Relaxed structures: Pm-3m Pd3Sn(110) on Cmce P(010)

2 cells of Pd3Sn(110) on 3 of P(010), with [1-10] along [10-1]; the film is strained by +0.8% and −2.8% in the plane and +1.2% along its normal. The learned potential PET-MAD placed the film on the substrate, for up to three pairs of terminations. DFT then relaxed up to 6 Å on each side of the interface, with the rest of the substrate held and the rest of the film rigid, and the same atoms of each slab alone.

The interface (60 P, 30 Pd and 10 Sn atoms), relaxed in r2SCAN+rVV10:
100
Lattice="3.2871 4.4837 0 -6.5743 4.4837 0 0 0 51.2" pbc="T T F"
P -0.008 0.436 6.561
P -1.651 1.893 6.568
P -3.295 4.92 6.561
P -0.008 4.92 6.561
P -4.939 6.376 6.568
P -1.651 6.376 6.568
P -1.651 2.674 8.658
P 1.636 2.674 8.658
P -3.296 4.137 8.653
P -0.009 4.137 8.653
P -1.651 7.158 8.658
P -3.296 8.621 8.653
P 0 1.855 11.873
P -4.931 4.871 11.873
P -1.644 4.871 11.873
P 1.644 4.871 11.873
P -3.287 6.339 11.873
P 0 6.339 11.873
P -3.287 2.629 13.984
P 0 2.629 13.984
P -4.931 4.097 13.984
P -1.644 4.097 13.984
P 1.644 4.097 13.984
P -3.287 7.112 13.984
P 0 0.387 17.203
P -1.644 1.855 17.203
P -3.287 4.871 17.203
P 0 4.871 17.203
P -4.931 6.339 17.203
P -1.644 6.339 17.203
P -1.644 2.629 19.314
P 1.644 2.629 19.314
P -3.287 4.097 19.314
P 0 4.097 19.314
P -1.644 7.112 19.314
P -3.287 8.58 19.314
P 0 1.855 22.533
P -4.931 4.871 22.533
P -1.644 4.871 22.533
P 1.644 4.871 22.533
P -3.287 6.339 22.533
P 0 6.339 22.533
P -3.287 2.629 24.644
P 0 2.629 24.644
P -4.931 4.097 24.644
P -1.644 4.097 24.644
P 1.644 4.097 24.644
P -3.287 7.112 24.644
P 0.018 0.321 27.834
P -1.617 1.806 27.803
P -0.011 4.868 27.821
P -4.894 6.257 27.757
P -3.227 4.821 27.869
P -1.648 6.335 27.858
P -1.581 2.541 29.927
P 1.664 2.568 29.915
P 0.029 4.03 29.944
P -1.667 7.141 30.047
P -3.336 8.594 29.992
P -3.205 4.05 30.052
Pd -0.989 1.067 31.629
Pd -2.306 5.562 31.646
Pd 0.729 3.317 32.133
Pd -4.064 3.446 32.188
Pd -3.301 7.855 33.26
Sn -1.654 3.316 33.435
Sn -4.947 5.628 33.434
Pd -0.025 5.592 33.451
Pd -0.794 1.117 34.711
Pd -2.535 5.569 34.682
Pd -4.192 3.313 34.886
Pd 0.847 3.381 34.858
Pd -1.664 3.358 36.202
Pd -4.953 5.589 36.237
Sn -3.315 7.823 36.21
Sn -0.015 5.596 36.252
Pd -0.844 1.108 37.637
Pd -4.131 3.349 37.637
Pd 0.799 3.349 37.637
Pd -2.488 5.591 37.637
Sn -1.666 3.349 39.066
Sn -4.953 5.591 39.066
Pd -0.022 5.591 39.066
Pd -3.31 7.833 39.066
Pd -0.844 1.11 40.487
Pd -4.131 3.352 40.487
Pd 0.801 3.351 40.488
Pd -2.486 5.593 40.488
Pd -1.666 3.35 41.888
Pd -4.953 5.592 41.888
Sn -0.022 5.593 41.887
Sn -3.309 7.835 41.887
Pd -0.837 1.119 43.347
Pd 0.791 3.343 43.345
Pd -4.124 3.36 43.347
Pd -2.496 5.585 43.345
Pd -0.022 5.593 44.64
Pd -3.309 7.835 44.64
Sn -1.666 3.353 44.662
Sn -4.953 5.595 44.662

The strained slab of Pm-3m Pd3Sn(110) alone (30 Pd and 10 Sn atoms), relaxed in r2SCAN+rVV10:
40
Lattice="3.2871 4.4837 0 -6.5743 4.4837 0 0 0 25.6" pbc="T T F"
Pd -0.855 1.11 6.518
Pd 0.819 3.341 6.519
Pd -4.142 3.352 6.518
Pd -2.468 5.583 6.519
Sn -1.662 3.347 7.755
Sn -4.949 5.589 7.755
Pd -0.018 5.589 7.839
Pd -3.305 7.83 7.839
Pd -0.842 1.101 9.24
Pd -4.13 3.343 9.24
Pd 0.806 3.352 9.241
Pd -2.481 5.593 9.241
Pd -1.662 3.347 10.624
Pd -4.949 5.589 10.624
Sn -0.019 5.589 10.655
Sn -3.306 7.831 10.655
Pd -0.841 1.105 12.056
Pd -4.128 3.347 12.056
Pd 0.803 3.347 12.056
Pd -2.484 5.589 12.056
Sn -1.663 3.347 13.485
Sn -4.95 5.589 13.485
Pd -0.019 5.589 13.485
Pd -3.306 7.831 13.485
Pd -0.841 1.108 14.906
Pd -4.128 3.349 14.906
Pd 0.804 3.349 14.907
Pd -2.483 5.591 14.907
Pd -1.662 3.348 16.307
Pd -4.95 5.59 16.307
Sn -0.019 5.59 16.306
Sn -3.306 7.832 16.306
Pd -0.833 1.116 17.766
Pd 0.795 3.34 17.764
Pd -4.12 3.358 17.766
Pd -2.493 5.582 17.764
Sn -1.663 3.35 19.081
Sn -4.95 5.592 19.081
Pd -0.018 5.59 19.059
Pd -3.306 7.832 19.059

The interface (60 P, 30 Pd and 10 Sn atoms), relaxed in r2SCAN+rVV10:
100
Lattice="3.2871 4.4837 0 -6.5743 4.4837 0 0 0 51.84" pbc="T T F"
P -0.008 0.436 6.579
P -1.651 1.893 6.586
P -3.295 4.92 6.579
P -0.008 4.92 6.579
P -4.939 6.376 6.586
P -1.651 6.376 6.586
P -1.651 2.674 8.676
P 1.636 2.674 8.676
P -3.296 4.137 8.671
P -0.009 4.137 8.671
P -1.651 7.158 8.676
P -3.296 8.621 8.671
P 0 1.855 11.891
P -4.931 4.871 11.891
P -1.644 4.871 11.891
P 1.644 4.871 11.891
P -3.287 6.339 11.891
P 0 6.339 11.891
P -3.287 2.629 14.002
P 0 2.629 14.002
P -4.931 4.097 14.002
P -1.644 4.097 14.002
P 1.644 4.097 14.002
P -3.287 7.112 14.002
P 0 0.387 17.221
P -1.644 1.855 17.221
P -3.287 4.871 17.221
P 0 4.871 17.221
P -4.931 6.339 17.221
P -1.644 6.339 17.221
P -1.644 2.629 19.332
P 1.644 2.629 19.332
P -3.287 4.097 19.332
P 0 4.097 19.332
P -1.644 7.112 19.332
P -3.287 8.58 19.332
P 0 1.855 22.55
P -4.931 4.871 22.55
P -1.644 4.871 22.55
P 1.644 4.871 22.55
P -3.287 6.339 22.55
P 0 6.339 22.55
P -3.287 2.629 24.662
P 0 2.629 24.662
P -4.931 4.097 24.662
P -1.644 4.097 24.662
P 1.644 4.097 24.662
P -3.287 7.112 24.662
P -0.02 4.778 27.743
P -4.888 6.294 27.74
P -3.267 4.792 27.858
P -1.64 6.28 27.856
P 0.041 0.346 28.014
P -1.661 1.759 28.013
P 1.736 2.676 29.792
P -0.069 3.91 29.794
P -3.335 4.076 30.038
P -1.573 6.995 30.036
P -1.722 2.422 30.187
P -3.187 8.648 30.187
Pd -0.233 5.49 31.389
Pd -4.675 5.582 31.39
Pd -0.811 1.05 31.977
Pd -4.095 3.294 32.758
Sn 0.834 3.291 32.869
Sn -2.452 5.537 32.986
Pd -1.55 3.205 34.095
Pd -3.355 7.868 34.09
Pd -4.974 5.545 34.184
Pd 0.074 5.524 34.18
Sn -0.806 1.054 35.648
Sn -4.092 3.295 35.601
Pd -2.45 5.537 35.613
Pd 0.837 3.294 35.652
Pd -1.641 3.304 37.011
Pd -4.898 5.529 37.027
Pd 0.003 5.549 37.018
Pd -3.253 7.774 37.001
Pd -0.805 1.054 38.449
Pd -4.093 3.296 38.449
Sn 0.838 3.296 38.449
Sn -2.449 5.538 38.449
Pd -1.627 3.296 39.878
Pd -4.914 5.538 39.878
Pd 0.016 5.538 39.878
Pd -3.271 7.78 39.878
Sn -0.813 1.04 41.283
Sn -4.1 3.281 41.283
Pd 0.849 3.307 41.302
Pd -2.439 5.549 41.302
Pd -1.645 3.266 42.638
Pd -4.932 5.508 42.638
Pd -0.013 5.496 42.769
Pd -3.3 7.738 42.769
Pd -0.803 1.041 44.046
Pd -4.09 3.283 44.046
Sn 0.855 3.357 44.169
Sn -2.432 5.598 44.169
Pd -1.559 3.392 45.306
Pd -4.846 5.633 45.306

The strained slab of Pm-3m Pd3Sn(110) alone (30 Pd and 10 Sn atoms), relaxed in r2SCAN+rVV10:
40
Lattice="3.2871 4.4837 0 -6.5743 4.4837 0 0 0 26.88" pbc="T T F"
Pd -1.584 3.365 6.597
Pd -4.871 5.607 6.597
Sn 0.849 3.341 7.746
Sn -2.439 5.583 7.746
Pd -0.81 1.029 7.804
Pd -4.097 3.271 7.804
Pd -0.009 5.5 9.096
Pd -3.296 7.742 9.096
Pd -1.656 3.253 9.248
Pd -4.943 5.495 9.248
Sn -0.801 1.043 10.602
Sn -4.088 3.285 10.602
Pd 0.853 3.304 10.579
Pd -2.434 5.546 10.579
Pd -1.611 3.308 12.031
Pd -4.898 5.55 12.031
Pd 0.033 5.545 11.997
Pd -3.254 7.787 11.997
Pd -0.802 1.05 13.429
Pd -4.089 3.292 13.429
Sn 0.842 3.292 13.429
Sn -2.445 5.534 13.429
Pd -1.624 3.292 14.858
Pd -4.911 5.534 14.858
Pd 0.02 5.534 14.858
Pd -3.267 7.775 14.858
Sn -0.81 1.035 16.262
Sn -4.097 3.277 16.262
Pd 0.852 3.303 16.282
Pd -2.435 5.545 16.282
Pd -1.642 3.262 17.618
Pd -4.929 5.504 17.618
Pd -0.009 5.492 17.749
Pd -3.296 7.734 17.749
Pd -0.799 1.037 19.026
Pd -4.087 3.279 19.026
Sn 0.859 3.353 19.148
Sn -2.428 5.594 19.148
Pd -1.555 3.388 20.286
Pd -4.843 5.629 20.286

The interface (60 P, 30 Pd and 10 Sn atoms), relaxed in r2SCAN+rVV10:
100
Lattice="3.2871 4.4837 0 -6.5743 4.4837 0 0 0 51.84" pbc="T T F"
P -0.008 0.436 6.659
P -1.651 1.893 6.666
P -3.295 4.92 6.659
P -0.008 4.92 6.659
P -4.939 6.376 6.666
P -1.651 6.376 6.666
P -1.651 2.674 8.756
P 1.636 2.674 8.756
P -3.296 4.137 8.751
P -0.009 4.137 8.751
P -1.651 7.158 8.756
P -3.296 8.621 8.751
P 0 1.855 11.971
P -4.931 4.871 11.971
P -1.644 4.871 11.971
P 1.644 4.871 11.971
P -3.287 6.339 11.971
P 0 6.339 11.971
P -3.287 2.629 14.082
P 0 2.629 14.082
P -4.931 4.097 14.082
P -1.644 4.097 14.082
P 1.644 4.097 14.082
P -3.287 7.112 14.082
P 0 0.387 17.301
P -1.644 1.855 17.301
P -3.287 4.871 17.301
P 0 4.871 17.301
P -4.931 6.339 17.301
P -1.644 6.339 17.301
P -1.644 2.629 19.412
P 1.644 2.629 19.412
P -3.287 4.097 19.412
P 0 4.097 19.412
P -1.644 7.112 19.412
P -3.287 8.58 19.412
P 0 1.855 22.631
P -4.931 4.871 22.631
P -1.644 4.871 22.631
P 1.644 4.871 22.631
P -3.287 6.339 22.631
P 0 6.339 22.631
P -3.287 2.629 24.741
P 0 2.629 24.741
P -4.931 4.097 24.741
P -1.644 4.097 24.741
P 1.644 4.097 24.741
P -3.287 7.112 24.741
P 0.042 0.312 27.839
P -1.669 1.711 27.833
P -3.302 4.786 27.876
P -1.61 6.207 27.87
P 0 4.707 28.041
P -4.914 6.284 28.041
P -1.658 2.465 29.951
P -3.266 3.985 29.981
P -1.645 7.005 29.976
P -3.256 8.521 29.956
P 1.705 2.542 30.26
P -0.045 3.96 30.261
Pd -0.761 4.428 32.441
Pd -4.16 6.545 32.44
Sn -2.431 2.127 32.749
Sn -5.777 4.362 32.749
Pd -0.012 2.143 33.981
Pd 1.665 4.345 33.981
Pd -3.263 4.368 33.96
Pd -1.659 6.604 33.96
Sn -0.829 4.366 35.424
Sn -4.094 6.605 35.424
Pd -2.474 2.114 35.461
Pd -5.736 4.373 35.462
Pd -3.28 4.363 36.849
Pd -1.643 6.607 36.85
Pd 0.003 2.128 36.853
Pd 1.648 4.359 36.853
Sn -2.462 2.122 38.276
Sn -5.749 4.364 38.276
Pd -0.818 4.364 38.276
Pd -4.105 6.606 38.276
Pd 0.004 2.122 39.705
Pd -3.284 4.364 39.705
Pd 1.647 4.364 39.705
Pd -1.64 6.606 39.705
Pd -2.461 2.122 41.123
Pd -5.748 4.364 41.123
Sn -0.818 4.363 41.116
Sn -4.105 6.605 41.116
Pd -0.003 2.114 42.501
Pd -3.29 4.356 42.501
Pd 1.652 4.368 42.499
Pd -1.635 6.61 42.499
Pd -0.815 4.364 43.894
Pd -4.102 6.606 43.894
Sn -2.459 2.122 44.041
Sn -5.747 4.363 44.041
Pd 0.015 2.119 45.239
Pd -3.272 4.36 45.239
Pd 1.642 4.364 45.239
Pd -1.645 6.606 45.239

The strained slab of Pm-3m Pd3Sn(110) alone (30 Pd and 10 Sn atoms), relaxed in r2SCAN+rVV10:
40
Lattice="3.2871 4.4837 0 -6.5743 4.4837 0 0 0 25.6" pbc="T T F"
Sn -2.461 2.118 6.537
Sn -5.748 4.36 6.537
Pd -0.818 4.359 6.516
Pd -4.105 6.601 6.516
Pd 0.005 2.115 7.817
Pd -3.283 4.357 7.817
Pd 1.647 4.362 7.817
Pd -1.64 6.603 7.817
Pd -2.462 2.117 9.292
Pd -5.749 4.359 9.292
Sn -0.818 4.359 9.286
Sn -4.105 6.601 9.286
Pd 0.005 2.116 10.693
Pd -3.282 4.358 10.693
Pd 1.646 4.359 10.692
Pd -1.641 6.601 10.692
Sn -2.462 2.116 12.116
Sn -5.749 4.358 12.116
Pd -0.818 4.358 12.116
Pd -4.105 6.6 12.116
Pd 0.004 2.116 13.545
Pd -3.284 4.358 13.545
Pd 1.647 4.358 13.545
Pd -1.64 6.6 13.545
Pd -2.461 2.116 14.963
Pd -5.748 4.358 14.963
Sn -0.818 4.357 14.956
Sn -4.105 6.599 14.956
Pd -0.003 2.108 16.341
Pd -3.29 4.35 16.341
Pd 1.652 4.362 16.339
Pd -1.635 6.604 16.339
Pd -0.815 4.358 17.734
Pd -4.102 6.6 17.734
Sn -2.459 2.115 17.881
Sn -5.747 4.357 17.881
Pd 0.015 2.112 19.079
Pd -3.272 4.354 19.079
Pd 1.642 4.357 19.079
Pd -1.645 6.599 19.079
